Relaxed structures from a DFT study of an O vacancy in amorphous In-Zn oxide (In:Zn = 1:3)

They can include metastable forms and reference structures, such as a clean host or a free molecule. Learned potentials proposed many of the starting structures, and made any amorphous part.

A periodic cell (In18O80Zn54, charge +2), relaxed in r2SCAN:
152
Lattice="12.3486 0 0 0 12.3486 0 0 0 12.3486" pbc="T T T"
O 7.348 10.863 0.108
In 5.882 1.809 0.208
In 12.317 11.577 0.175
O 3.458 5.135 0.252
O 5.999 6.841 0.284
In 7.126 8.689 0.297
In 11.647 2.258 0.402
O 4.588 0.051 0.49
O 7.957 1.402 0.463
O 1.043 7.441 0.466
O 3.111 2.477 0.637
O 11.451 9.812 0.613
O 0.909 0.945 0.964
O 8.988 7.904 1.048
Zn 0.008 5.902 1.196
Zn 4.36 6.459 1.272
O 0.39 4.003 1.384
Zn 4.174 3.83 1.605
O 8.078 4.944 1.611
O 3.421 8.249 1.616
Zn 9.907 9.604 1.647
Zn 9.9 4.106 1.679
Zn 9.063 1.07 2.108
O 5.755 2.711 2.118
Zn 1.446 8.292 2.116
Zn 7.057 11.146 2.059
O 10.529 2.311 2.238
Zn 3.984 0.108 2.255
O 8.971 11.443 2.292
In 1.665 2.542 2.361
O 6.72 9.194 2.411
Zn 8.922 6.579 2.539
Zn 7.346 3.652 2.827
In 4.905 8.471 3.018
O 0.181 6.829 3.077
O 5.636 11.928 3.176
O 3.275 3.66 3.34
O 10.21 5.173 3.288
O 11.74 12.265 3.337
O 2.664 0.785 3.374
O 4.75 6.35 3.373
O 1.017 9.627 3.366
Zn 6.355 1.341 3.532
O 10.065 9.278 3.564
O 8.174 1.862 3.737
Zn 1.11 11.694 3.777
Zn 11.379 1.715 3.921
Zn 10.227 11.266 3.889
Zn 8.112 9.094 3.969
In 12.2 5 4.101
O 0.539 2.973 4.189
O 8.131 7.184 4.238
Zn 6.434 6.259 4.384
In 11.755 8.336 4.404
Zn 3.723 2.164 4.521
O 7.32 4.541 4.549
Zn 3.527 5.169 4.583
O 4.186 9.278 4.736
Zn 5.22 11.004 4.816
Zn 2.296 9.444 4.89
Zn 9.235 4.68 5.026
O 5.578 2.029 5.157
O 6.851 9.953 5.238
O 1.679 5.265 5.31
Zn 8.736 1.603 5.638
O 1.735 11.23 5.558
O 9.734 11.204 5.742
O 10.712 1.616 5.759
Zn 1.473 3.341 5.95
O 10.995 4.798 5.908
O 0.943 8.492 5.908
O 10.446 7.765 6.043
In 6.489 3.644 6.246
O 6.294 6.966 6.229
Zn 5.58 8.761 6.21
O 2.922 2.083 6.287
O 4.522 4.559 6.255
Zn 8.318 7.49 6.398
Zn 1.46 6.762 6.55
O 4.551 11.565 6.543
Zn 2.758 0.16 6.586
Zn 5.702 0.726 6.572
Zn 7.95 10.916 6.551
O 8.63 3.361 6.671
Zn 10.241 9.496 6.836
O 7.643 0.475 6.916
Zn 10.866 12.347 6.918
Zn 0.905 10.382 7.112
In 11.074 3.123 7.249
Zn 10.712 6.214 7.378
O 8.407 9.273 7.568
Zn 3.886 3.123 7.668
In 4.997 6.154 7.666
O 0.861 3.318 7.84
O 11.446 10.656 7.766
O 8.751 6.309 7.901
O 2.911 6.42 7.889
O 4.717 8.681 7.912
O 0.175 6.446 8.066
O 5.299 1.728 8.165
O 6.442 4.336 8.232
Zn 4.973 10.554 8.242
O 1.683 12.251 8.159
O 11.134 1.31 8.428
Zn 1.649 5.045 8.653
O 1.562 9.345 8.695
In 8.49 4.294 8.763
O 10.584 4.42 8.842
Zn 3.077 8.15 8.819
Zn 0.07 8.089 8.942
In 7.248 0.802 9.029
In 0.767 1.473 9.209
O 6.633 11.084 9.178
O 3.608 3.908 9.449
Zn 7.645 6.938 9.416
Zn 8.202 9.898 9.433
Zn 4.196 1.007 9.571
O 5.726 6.395 9.629
O 8.595 2.255 9.727
Zn 11.013 10.656 9.708
O 3.994 11.329 9.753
In 1.954 11.015 9.909
Zn 5.457 4.329 9.996
O 9.234 11.552 10.017
Zn 10.199 0.995 10.085
O 11.208 8.779 10.171
O 0.09 11.849 10.401
O 2.563 1.405 10.473
O 1.254 5.181 10.582
O 5.901 0.92 10.678
In 11.477 4.652 10.702
O 8.386 5.515 10.692
O 8.06 8.383 10.684
O 3.121 7.941 10.784
O 0.221 2.76 10.861
Zn 5.037 7.558 10.935
In 2.389 3.474 11.243
In 5.619 11.221 11.184
Zn 9.402 7.071 11.539
Zn 8.406 2.934 11.583
O 6.385 3.641 11.562
Zn 2.233 6.47 11.63
O 5.19 9.317 11.841
Zn 11.901 8.262 11.876
O 10.573 0.543 12.034
O 11.131 6.325 11.963
Zn 8.82 12.018 12.024
O 10.143 3.642 12.102
O 2.095 10.887 12.09
Zn 2.67 0.565 12.285
Zn 7.158 5.319 12.266
Zn 3.228 9.32 12.276

A periodic cell (In18O80Zn54, charge +2), relaxed in HSE06:
152
Lattice="12.3486 0 0 0 12.3486 0 0 0 12.3486" pbc="T T T"
O 7.343 10.859 0.104
In 12.319 11.573 0.139
In 5.914 1.8 0.206
O 3.471 5.138 0.263
O 6.007 6.849 0.281
In 7.128 8.693 0.29
In 11.644 2.241 0.397
O 4.582 0.081 0.482
O 7.969 1.393 0.454
O 1.039 7.425 0.475
O 3.049 2.491 0.638
O 11.454 9.825 0.608
O 0.886 0.921 0.971
O 8.976 7.902 1.053
Zn 0.005 5.894 1.199
Zn 4.366 6.471 1.27
O 0.366 3.99 1.386
Zn 4.154 3.805 1.594
O 8.088 4.926 1.606
O 3.428 8.262 1.613
Zn 9.91 4.083 1.685
Zn 9.922 9.59 1.656
Zn 9.066 1.062 2.109
O 5.746 2.692 2.104
Zn 1.451 8.28 2.12
Zn 7.058 11.137 2.053
O 10.536 2.292 2.232
Zn 4.007 0.133 2.257
O 8.968 11.435 2.3
In 1.646 2.549 2.358
O 6.706 9.191 2.402
Zn 8.91 6.559 2.548
Zn 7.329 3.65 2.821
In 4.902 8.478 3.008
O 0.164 6.82 3.096
O 5.644 11.936 3.179
O 3.264 3.666 3.333
O 10.209 5.154 3.298
O 2.662 0.8 3.356
O 4.757 6.374 3.372
O 1.018 9.618 3.367
O 11.738 12.273 3.414
Zn 6.361 1.346 3.546
O 10.079 9.276 3.573
O 8.176 1.865 3.736
Zn 1.117 11.695 3.78
Zn 11.377 1.729 3.937
Zn 10.22 11.26 3.897
Zn 8.11 9.089 3.96
In 12.19 5.002 4.117
O 0.535 2.99 4.182
O 8.126 7.189 4.242
Zn 6.433 6.265 4.401
In 11.764 8.336 4.408
Zn 3.711 2.174 4.514
O 7.306 4.545 4.537
Zn 3.521 5.173 4.57
O 4.189 9.275 4.719
Zn 5.228 10.993 4.813
Zn 2.296 9.449 4.886
Zn 9.235 4.653 5.026
O 5.573 2.051 5.156
O 6.852 9.947 5.24
O 1.676 5.272 5.304
O 1.748 11.229 5.561
Zn 8.732 1.608 5.65
O 10.703 1.647 5.781
O 9.716 11.229 5.752
Zn 1.475 3.349 5.947
O 10.999 4.788 5.918
O 0.95 8.487 5.901
O 10.458 7.783 6.041
In 6.484 3.667 6.232
O 6.284 6.965 6.244
Zn 5.568 8.755 6.206
O 2.922 2.091 6.282
O 4.526 4.57 6.254
Zn 8.314 7.502 6.418
O 4.564 11.579 6.533
Zn 2.76 0.164 6.589
Zn 5.686 0.756 6.572
Zn 1.464 6.76 6.553
Zn 7.938 10.926 6.55
O 8.604 3.378 6.655
Zn 10.226 9.518 6.827
Zn 10.875 0.008 6.913
O 7.622 0.488 6.923
Zn 0.917 10.371 7.107
In 11.095 3.129 7.268
Zn 10.717 6.224 7.359
O 8.404 9.282 7.57
Zn 3.89 3.128 7.667
In 4.994 6.147 7.667
O 11.461 10.658 7.745
O 0.862 3.316 7.839
O 8.759 6.302 7.902
O 2.921 6.423 7.891
O 4.724 8.71 7.914
O 0.177 6.447 8.064
O 5.281 1.726 8.181
O 6.447 4.324 8.225
Zn 4.978 10.579 8.245
O 1.701 12.27 8.171
O 11.149 1.314 8.431
In 8.492 4.293 8.744
Zn 1.64 5.055 8.663
O 1.587 9.355 8.696
Zn 3.1 8.154 8.824
O 10.576 4.396 8.86
Zn 0.105 8.092 8.94
In 7.208 0.828 9.018
In 0.765 1.471 9.217
O 6.639 11.11 9.187
Zn 7.647 6.923 9.424
Zn 8.197 9.903 9.439
O 3.605 3.901 9.459
Zn 4.187 1.002 9.594
O 5.722 6.392 9.613
O 8.579 2.242 9.709
Zn 11.039 10.641 9.691
O 3.999 11.331 9.766
In 1.963 11.024 9.898
Zn 5.46 4.322 9.991
O 9.266 11.518 10.028
Zn 10.183 0.976 10.064
O 11.245 8.774 10.169
O 0.105 11.848 10.387
O 2.551 1.415 10.476
O 1.246 5.17 10.592
O 5.902 0.919 10.685
In 11.471 4.636 10.712
O 8.378 5.499 10.689
O 8.055 8.375 10.685
O 3.134 7.921 10.788
O 0.219 2.756 10.863
Zn 5.049 7.552 10.936
In 2.374 3.47 11.235
In 5.622 11.228 11.186
Zn 8.416 2.925 11.566
O 6.385 3.631 11.565
Zn 2.235 6.458 11.64
Zn 9.389 7.048 11.553
O 5.203 9.325 11.828
Zn 11.899 8.258 11.886
O 10.582 0.537 12.02
O 11.127 6.313 11.958
Zn 8.827 12.004 12.009
O 10.15 3.626 12.1
O 2.096 10.882 12.067
Zn 2.653 0.572 12.285
Zn 7.149 5.31 12.271
Zn 3.24 9.317 12.258

A periodic cell (In18O80Zn54, charge +2), relaxed in r2SCAN:
152
Lattice="12.3486 0 0 0 12.3486 0 0 0 12.3486" pbc="T T T"
O 7.332 10.839 0.138
O 3.505 5.146 0.224
In 0.009 11.557 0.162
In 5.724 1.775 0.286
In 11.684 2.233 0.343
O 6.073 6.803 0.276
In 7.134 8.675 0.306
O 7.878 1.353 0.499
O 3.332 2.456 0.541
O 0.995 7.356 0.637
O 4.518 12.247 0.578
O 11.63 9.788 0.835
O 0.965 0.939 0.927
O 0.64 3.908 1.044
O 9.059 7.981 0.993
Zn 12.233 5.801 1.126
Zn 4.451 6.416 1.285
O 3.484 8.143 1.534
Zn 4.227 3.87 1.603
Zn 9.921 4.079 1.571
O 8.154 4.918 1.681
Zn 9.944 9.654 1.683
Zn 9.067 1.067 2.097
Zn 7.057 11.099 2.102
O 10.54 2.337 2.205
O 5.793 2.748 2.16
Zn 1.561 8.438 2.18
In 1.763 2.554 2.277
O 8.987 11.426 2.309
Zn 3.693 11.764 2.298
Zn 9.089 6.598 2.405
O 10.836 5.512 2.547
O 6.731 9.122 2.452
Zn 7.42 3.588 2.884
O 2.265 10.283 2.854
In 4.838 8.513 3.017
O 5.566 11.832 3.172
O 2.736 0.869 3.279
O 3.298 3.721 3.317
O 4.83 6.375 3.387
O 0.476 7.222 3.389
O 11.764 12.274 3.365
Zn 6.267 1.269 3.466
O 10.069 9.298 3.634
O 8.124 1.791 3.724
Zn 1.222 11.897 3.665
Zn 11.435 1.769 3.877
Zn 10.231 11.303 3.925
In 12.326 5.174 4.047
Zn 8.117 8.949 4
O 0.553 3.097 4.079
O 8.334 7.01 4.163
Zn 6.533 6.277 4.337
Zn 3.754 2.15 4.438
O 7.337 4.516 4.599
Zn 3.585 5.206 4.571
In 11.555 8.246 4.631
O 4.223 9.204 4.825
Zn 2.337 9.645 4.778
Zn 5.274 10.948 4.844
O 5.589 2.01 5.138
Zn 9.077 4.9 5.305
O 1.725 5.34 5.311
O 6.909 9.883 5.269
O 1.663 11.335 5.512
Zn 8.729 1.63 5.614
O 10.717 1.681 5.703
O 10.925 4.947 5.73
O 0.956 8.676 5.798
O 9.734 11.271 5.779
Zn 1.499 3.386 5.866
O 2.931 2.115 6.225
O 6.37 6.963 6.218
Zn 5.559 8.729 6.241
In 6.464 3.597 6.276
O 4.539 4.574 6.255
O 10.323 7.829 6.25
Zn 2.76 0.195 6.546
Zn 1.513 6.919 6.489
Zn 7.928 10.976 6.54
O 4.544 11.535 6.543
Zn 5.672 0.715 6.556
Zn 8.239 7.618 6.647
O 8.659 3.387 6.722
Zn 10.879 0.07 6.916
O 7.62 0.525 6.923
Zn 10.204 9.618 6.958
Zn 0.912 10.418 7.074
In 11.067 3.185 7.161
Zn 10.699 6.232 7.487
O 8.377 9.376 7.644
Zn 3.846 3.125 7.654
O 0.838 3.38 7.744
In 5.021 6.142 7.664
O 2.931 6.48 7.83
O 11.478 10.731 7.796
O 8.716 6.297 7.979
O 0.208 6.544 7.988
O 4.798 8.662 7.99
O 1.702 12.29 8.131
O 5.263 1.714 8.16
O 6.437 4.299 8.256
Zn 4.987 10.558 8.267
O 11.112 1.376 8.401
Zn 1.683 5.101 8.616
O 1.597 9.364 8.649
In 8.482 4.269 8.826
O 10.594 4.485 8.755
Zn 3.113 8.163 8.852
Zn 0.117 8.114 9.002
In 7.169 0.846 9.052
In 0.767 1.507 9.15
O 6.621 11.135 9.227
O 3.576 3.913 9.421
Zn 7.573 6.894 9.503
Zn 8.168 9.947 9.513
Zn 4.153 1.012 9.582
O 8.576 2.234 9.745
O 5.677 6.344 9.653
Zn 11.03 10.684 9.733
O 3.986 11.329 9.752
In 1.941 11.039 9.876
Zn 5.419 4.288 10.036
Zn 10.206 0.99 10.08
O 9.257 11.545 10.066
O 11.312 8.841 10.267
O 0.09 11.897 10.393
O 2.524 1.412 10.475
O 1.264 5.203 10.541
In 11.491 4.63 10.637
O 5.825 0.937 10.731
O 8.391 5.497 10.717
O 8.067 8.38 10.679
O 0.19 2.754 10.767
O 3.076 7.901 10.806
Zn 4.993 7.493 10.98
In 5.574 11.223 11.238
In 2.352 3.489 11.279
Zn 9.445 7.121 11.468
Zn 8.342 2.847 11.624
O 6.372 3.61 11.602
Zn 2.182 6.457 11.728
O 11.151 6.336 11.811
O 5.201 9.274 11.815
O 10.136 3.574 12.009
Zn 11.954 8.27 11.979
O 2.084 10.841 12.025
Zn 8.791 12.02 12.043
O 10.576 0.51 12.068
Zn 2.723 0.546 12.283
Zn 7.205 5.255 12.308
Zn 3.237 9.308 12.265

A periodic cell (In18O80Zn54, charge +2), relaxed in HSE06:
152
Lattice="12.3486 0 0 0 12.3486 0 0 0 12.3486" pbc="T T T"
O 7.33 10.835 0.13
In 0.014 11.559 0.133
O 3.513 5.15 0.239
In 5.753 1.765 0.284
In 11.682 2.223 0.344
O 6.079 6.811 0.27
In 7.135 8.678 0.297
O 7.886 1.345 0.492
O 3.278 2.469 0.54
O 0.99 7.351 0.638
O 4.519 12.269 0.575
O 11.616 9.809 0.806
O 0.946 0.924 0.931
O 9.047 7.979 0.992
O 0.608 3.897 1.062
Zn 12.22 5.799 1.123
Zn 4.454 6.434 1.279
O 3.489 8.157 1.538
Zn 4.212 3.849 1.593
Zn 9.937 4.073 1.568
O 8.161 4.897 1.674
Zn 9.953 9.644 1.687
Zn 9.066 1.063 2.101
O 5.787 2.734 2.145
Zn 7.054 11.094 2.092
O 10.539 2.326 2.203
Zn 1.562 8.421 2.184
In 1.75 2.561 2.271
O 8.983 11.42 2.313
Zn 3.702 11.793 2.307
Zn 9.077 6.583 2.403
O 6.716 9.125 2.439
O 10.834 5.506 2.557
Zn 7.407 3.586 2.883
O 2.262 10.28 2.86
In 4.841 8.511 3.012
O 5.572 11.839 3.177
O 2.725 0.885 3.271
O 3.289 3.724 3.308
O 4.838 6.39 3.387
O 0.46 7.21 3.402
O 11.768 12.285 3.431
Zn 6.267 1.276 3.478
O 10.089 9.3 3.638
O 8.122 1.793 3.728
Zn 1.23 11.893 3.671
Zn 11.432 1.782 3.89
Zn 10.229 11.3 3.928
Zn 8.118 8.955 3.985
O 0.551 3.109 4.075
In 12.318 5.169 4.052
O 8.323 7.028 4.149
Zn 3.741 2.165 4.437
Zn 6.538 6.283 4.354
O 7.339 4.521 4.597
Zn 3.579 5.211 4.557
In 11.556 8.241 4.635
O 4.233 9.2 4.81
Zn 2.345 9.65 4.777
Zn 5.286 10.937 4.842
O 5.584 2.034 5.14
Zn 9.08 4.868 5.325
O 1.721 5.344 5.3
O 6.914 9.878 5.272
O 1.68 11.332 5.522
Zn 8.725 1.628 5.626
O 10.709 1.705 5.724
O 10.93 4.935 5.737
O 0.957 8.671 5.785
O 9.721 11.291 5.785
Zn 1.498 3.393 5.865
O 2.931 2.123 6.224
O 6.367 6.962 6.237
O 10.333 7.838 6.248
Zn 5.552 8.723 6.238
In 6.46 3.619 6.265
O 4.544 4.585 6.254
Zn 1.512 6.913 6.488
Zn 7.922 10.982 6.542
O 4.562 11.549 6.536
Zn 2.763 0.198 6.554
Zn 5.662 0.744 6.559
O 8.633 3.389 6.722
Zn 8.239 7.626 6.671
Zn 10.891 0.075 6.912
O 7.602 0.53 6.933
Zn 10.191 9.633 6.945
Zn 0.919 10.405 7.067
In 11.084 3.183 7.182
Zn 10.706 6.228 7.478
O 8.377 9.383 7.65
Zn 3.854 3.131 7.654
O 0.835 3.378 7.742
In 5.017 6.138 7.663
O 2.939 6.484 7.828
O 11.488 10.726 7.778
O 8.724 6.283 7.974
O 0.21 6.542 7.988
O 4.802 8.687 7.987
O 1.718 12.31 8.148
O 5.249 1.714 8.175
O 6.44 4.292 8.249
Zn 4.992 10.579 8.271
O 11.125 1.374 8.407
Zn 1.679 5.109 8.626
O 1.618 9.374 8.649
In 8.48 4.263 8.815
O 10.588 4.466 8.767
Zn 3.131 8.167 8.852
In 7.139 0.863 9.047
Zn 0.148 8.117 8.997
In 0.763 1.502 9.164
O 6.625 11.157 9.241
O 3.573 3.91 9.427
Zn 7.576 6.879 9.506
Zn 8.163 9.952 9.52
Zn 4.147 1.002 9.6
O 5.675 6.345 9.634
O 8.559 2.223 9.731
Zn 11.052 10.668 9.72
O 3.989 11.329 9.764
In 1.949 11.046 9.867
Zn 5.422 4.286 10.029
Zn 10.194 0.974 10.066
O 9.284 11.518 10.077
O 11.336 8.83 10.257
O 0.102 11.892 10.382
O 2.516 1.421 10.476
In 11.488 4.614 10.644
O 1.259 5.189 10.552
O 5.824 0.935 10.739
O 8.383 5.48 10.71
O 8.06 8.37 10.678
O 0.192 2.752 10.773
O 3.086 7.885 10.806
Zn 5.004 7.494 10.977
In 5.574 11.229 11.243
In 2.345 3.484 11.266
Zn 9.434 7.102 11.475
Zn 8.351 2.838 11.612
O 6.37 3.601 11.604
Zn 2.186 6.447 11.737
O 11.147 6.322 11.802
O 5.21 9.283 11.805
O 10.143 3.563 12.006
Zn 11.952 8.271 11.98
O 2.085 10.84 12.006
Zn 8.799 12.011 12.034
O 10.587 0.51 12.057
Zn 3.244 9.305 12.248
Zn 2.713 0.556 12.282
Zn 7.196 5.249 12.31

A periodic cell (In18O80Zn54, charge +2), relaxed in r2SCAN:
152
Lattice="12.3486 0 0 0 12.3486 0 0 0 12.3486" pbc="T T T"
O 7.334 10.862 0.124
In 5.86 1.809 0.224
In 12.322 11.582 0.175
O 3.471 5.135 0.251
O 6.006 6.845 0.3
In 7.119 8.698 0.278
In 11.654 2.257 0.399
O 4.581 0.039 0.505
O 7.936 1.382 0.491
O 1.044 7.417 0.496
O 3.143 2.473 0.621
O 11.475 9.811 0.621
O 0.921 0.949 0.963
O 9.012 7.962 0.966
Zn 12.333 5.891 1.238
O 0.429 3.986 1.345
Zn 4.361 6.457 1.28
Zn 4.187 3.832 1.606
Zn 9.904 4.106 1.645
O 8.068 4.911 1.623
O 3.437 8.251 1.623
Zn 9.914 9.643 1.639
Zn 9.073 1.063 2.114
O 5.766 2.716 2.139
Zn 1.473 8.275 2.143
Zn 7.08 11.111 2.087
O 10.523 2.326 2.237
Zn 3.986 0.086 2.272
O 8.99 11.434 2.29
In 1.679 2.537 2.356
Zn 8.934 6.61 2.351
O 6.765 9.145 2.431
Zn 7.391 3.614 2.88
In 4.927 8.464 3.018
O 10.339 5.314 3.101
O 0.279 6.839 3.125
O 5.647 11.897 3.186
O 3.276 3.666 3.338
O 11.738 12.266 3.325
O 2.674 0.79 3.382
O 4.768 6.346 3.389
O 1.021 9.638 3.366
Zn 6.338 1.327 3.535
O 10.07 9.253 3.554
O 8.165 1.825 3.742
Zn 1.107 11.695 3.777
Zn 11.37 1.718 3.914
Zn 10.237 11.253 3.892
Zn 8.152 8.974 4.003
In 12.231 5.001 4.112
O 0.537 2.971 4.183
O 8.215 7.027 4.158
Zn 6.446 6.209 4.386
In 11.758 8.328 4.406
Zn 3.739 2.181 4.527
O 7.407 4.522 4.602
Zn 3.531 5.157 4.6
O 4.181 9.266 4.732
Zn 9.245 5.231 4.816
Zn 5.252 10.976 4.828
Zn 2.288 9.447 4.892
O 5.595 2.046 5.166
O 6.872 9.874 5.232
O 1.686 5.244 5.34
Zn 8.721 1.613 5.644
O 1.734 11.231 5.56
O 10.699 1.602 5.74
O 9.752 11.18 5.741
O 10.881 4.849 5.834
O 0.93 8.496 5.916
Zn 1.445 3.305 5.961
O 10.39 7.751 6.041
O 4.57 4.561 6.242
O 6.329 6.972 6.22
Zn 5.531 8.739 6.2
O 2.929 2.086 6.292
In 6.564 3.634 6.29
Zn 7.953 10.902 6.521
O 4.56 11.547 6.54
Zn 2.766 0.157 6.583
Zn 5.697 0.723 6.561
Zn 1.461 6.766 6.55
Zn 8.259 7.558 6.577
Zn 10.263 9.491 6.83
O 7.626 0.432 6.907
O 8.604 3.199 6.892
Zn 10.85 12.347 6.93
Zn 0.9 10.397 7.122
In 10.944 3.141 7.205
Zn 10.687 6.201 7.404
O 8.424 9.305 7.594
Zn 3.916 3.136 7.652
In 5.007 6.144 7.669
O 0.787 3.328 7.813
O 11.441 10.648 7.786
O 2.913 6.412 7.888
O 4.715 8.67 7.919
O 8.732 6.299 7.964
O 0.163 6.454 8.055
O 1.664 12.261 8.144
O 5.308 1.726 8.161
O 6.419 4.366 8.261
Zn 4.981 10.547 8.251
O 11.098 1.319 8.419
Zn 1.623 5.035 8.634
O 1.557 9.35 8.705
In 8.473 4.268 8.837
O 10.576 4.442 8.839
Zn 3.068 8.141 8.83
In 7.234 0.818 9.019
Zn 0.071 8.091 8.952
In 0.739 1.498 9.17
O 6.627 11.097 9.196
O 3.594 3.886 9.441
Zn 7.593 6.909 9.462
Zn 8.194 9.919 9.451
Zn 4.188 1.021 9.572
O 5.682 6.393 9.655
Zn 11.009 10.621 9.731
O 3.989 11.334 9.744
O 8.585 2.225 9.788
In 1.947 11.041 9.904
Zn 5.424 4.326 10.022
Zn 10.202 0.974 10.094
O 9.246 11.529 10.052
O 11.183 8.731 10.195
O 0.071 11.84 10.399
O 2.539 1.39 10.459
O 1.255 5.176 10.569
O 5.883 0.932 10.686
In 11.477 4.651 10.7
O 8.382 5.521 10.722
O 8.038 8.39 10.664
O 0.215 2.756 10.848
O 3.096 7.938 10.797
Zn 5.008 7.556 10.963
In 2.373 3.461 11.24
In 5.608 11.232 11.191
Zn 9.446 7.128 11.455
Zn 8.396 2.902 11.627
O 6.372 3.639 11.576
Zn 2.22 6.454 11.644
O 5.177 9.323 11.843
Zn 11.919 8.25 11.904
O 11.126 6.313 11.976
Zn 8.812 12.015 12.035
O 10.571 0.54 12.056
O 10.142 3.625 12.085
O 2.093 10.893 12.086
Zn 2.676 0.564 12.281
Zn 7.151 5.31 12.278
Zn 3.213 9.323 12.281

A periodic cell (In18O80Zn54, charge +2), relaxed in HSE06:
152
Lattice="12.3486 0 0 0 12.3486 0 0 0 12.3486" pbc="T T T"
O 7.327 10.859 0.12
In 12.324 11.578 0.138
In 5.894 1.797 0.223
O 3.484 5.141 0.263
O 6.013 6.852 0.299
In 7.119 8.702 0.272
In 11.653 2.241 0.394
O 4.575 0.069 0.496
O 7.95 1.375 0.483
O 1.036 7.402 0.504
O 3.079 2.488 0.619
O 11.475 9.825 0.612
O 0.899 0.927 0.969
O 8.999 7.96 0.97
Zn 12.326 5.883 1.239
O 0.405 3.974 1.35
Zn 4.365 6.467 1.282
Zn 4.169 3.806 1.593
Zn 9.917 4.085 1.648
O 8.076 4.885 1.616
O 3.441 8.262 1.623
Zn 9.93 9.629 1.647
Zn 9.076 1.055 2.115
O 5.756 2.693 2.127
Zn 1.476 8.259 2.149
Zn 7.082 11.1 2.084
O 10.529 2.308 2.231
Zn 4.009 0.108 2.273
Zn 8.921 6.589 2.345
O 8.989 11.426 2.292
In 1.663 2.543 2.351
O 6.751 9.141 2.425
Zn 7.376 3.608 2.879
In 4.924 8.469 3.012
O 10.346 5.305 3.097
O 0.267 6.834 3.146
O 5.654 11.902 3.189
O 3.267 3.67 3.329
O 2.674 0.805 3.364
O 4.778 6.368 3.391
O 1.023 9.629 3.367
O 11.737 12.273 3.395
Zn 6.344 1.327 3.551
O 10.084 9.251 3.563
O 8.166 1.826 3.741
Zn 1.113 11.694 3.778
Zn 11.37 1.731 3.927
Zn 10.231 11.248 3.897
Zn 8.155 8.963 3.997
In 12.225 5.004 4.123
O 8.212 7.024 4.146
O 0.534 2.989 4.175
Zn 6.448 6.214 4.406
In 11.766 8.327 4.412
Zn 3.731 2.191 4.521
O 7.402 4.524 4.597
Zn 3.527 5.157 4.589
O 4.185 9.262 4.718
Zn 9.247 5.236 4.803
Zn 5.262 10.963 4.825
Zn 2.287 9.452 4.888
O 5.594 2.067 5.168
O 6.876 9.864 5.236
O 1.684 5.249 5.335
O 1.75 11.231 5.561
Zn 8.721 1.624 5.654
O 9.735 11.203 5.748
O 10.694 1.629 5.758
O 10.88 4.847 5.835
O 0.935 8.492 5.91
Zn 1.443 3.31 5.959
O 10.397 7.768 6.04
O 4.58 4.572 6.239
O 6.326 6.973 6.24
Zn 5.517 8.732 6.197
O 2.929 2.094 6.286
In 6.566 3.651 6.283
Zn 7.943 10.914 6.52
O 4.576 11.561 6.531
Zn 2.77 0.162 6.583
Zn 5.687 0.75 6.565
Zn 1.465 6.764 6.552
Zn 8.247 7.574 6.624
Zn 10.247 9.513 6.82
Zn 10.858 0.008 6.925
O 7.611 0.445 6.916
O 8.591 3.216 6.888
Zn 0.913 10.393 7.118
In 10.949 3.149 7.218
Zn 10.691 6.21 7.388
Zn 3.922 3.14 7.648
O 8.421 9.32 7.603
In 5.005 6.134 7.67
O 0.779 3.326 7.809
O 11.455 10.651 7.763
O 2.923 6.415 7.886
O 4.723 8.696 7.922
O 8.739 6.294 7.976
O 0.165 6.456 8.052
O 5.295 1.728 8.176
O 1.678 12.28 8.151
O 6.422 4.362 8.255
Zn 4.985 10.57 8.255
O 11.108 1.325 8.421
Zn 1.611 5.044 8.641
O 1.584 9.361 8.704
In 8.474 4.266 8.824
Zn 3.091 8.144 8.835
O 10.569 4.426 8.853
Zn 0.106 8.097 8.947
In 7.204 0.835 9.013
In 0.735 1.499 9.17
O 6.631 11.118 9.209
O 3.589 3.877 9.448
Zn 7.587 6.89 9.478
Zn 8.188 9.922 9.464
Zn 4.183 1.019 9.594
O 5.673 6.39 9.642
Zn 11.033 10.612 9.712
O 8.569 2.214 9.772
O 3.992 11.339 9.755
In 1.955 11.053 9.892
Zn 5.423 4.318 10.018
Zn 10.189 0.96 10.077
O 9.272 11.502 10.063
O 11.223 8.732 10.188
O 0.085 11.842 10.383
O 2.526 1.397 10.458
O 1.247 5.164 10.577
O 5.886 0.929 10.692
In 11.474 4.635 10.707
O 8.369 5.498 10.723
O 8.032 8.379 10.669
O 0.213 2.751 10.848
O 3.105 7.919 10.801
Zn 5.014 7.549 10.968
In 2.357 3.454 11.227
In 5.607 11.237 11.194
Zn 9.429 7.099 11.471
Zn 8.407 2.895 11.612
O 6.365 3.627 11.58
Zn 2.22 6.441 11.656
O 5.186 9.33 11.833
Zn 11.915 8.249 11.91
O 10.581 0.536 12.043
O 11.122 6.302 11.966
Zn 8.819 12.003 12.024
O 10.152 3.611 12.082
O 2.093 10.889 12.062
Zn 2.659 0.571 12.279
Zn 7.136 5.297 12.286
Zn 3.22 9.319 12.265
